Relaxed crystal structures

WNi9Ga2 (P4/mmm), relaxed in r2SCAN:
{"group": "P4/mmm", "cell": {"a": 3.567, "c": 10.59}, "sites": [["W", "1a", 0, 0, 0], ["Ni", "1c", 0.5, 0.5, 0], ["Ni", "2e", 0, 0.5, 0.5], ["Ni", "2h", 0.5, 0.5, 0.3336], ["Ni", "4i", 0, 0.5, 0.166], ["Ga", "2g", 0, 0, 0.3391]]}

LiNi5 (C2/m), relaxed in r2SCAN:
{"group": "C2/m", "cell": {"a": 4.259, "b": 7.368, "c": 4.268, "beta": 109.66}, "sites": [["Li", "2a", 0, 0, 0], ["Ni", "2d", 0, 0.5, 0.5], ["Ni", "4g", 0, 0.3344, 0], ["Ni", "4h", 0, 0.1693, 0.5]]}

CrNi9Al2 (P4/mmm), relaxed in r2SCAN:
{"group": "P4/mmm", "cell": {"a": 3.523, "c": 10.562}, "sites": [["Cr", "1a", 0, 0, 0], ["Ni", "1c", 0.5, 0.5, 0], ["Ni", "2e", 0, 0.5, 0.5], ["Ni", "2h", 0.5, 0.5, 0.3333], ["Ni", "4i", 0, 0.5, 0.1654], ["Al", "2g", 0, 0, 0.3346]]}

Ni2PdSi (P4/mmm), relaxed in r2SCAN:
{"group": "P4/mmm", "cell": {"a": 3.603, "c": 3.604}, "sites": [["Si", "1a", 0, 0, 0], ["Pd", "1c", 0.5, 0.5, 0], ["Ni", "2e", 0, 0.5, 0.5]]}
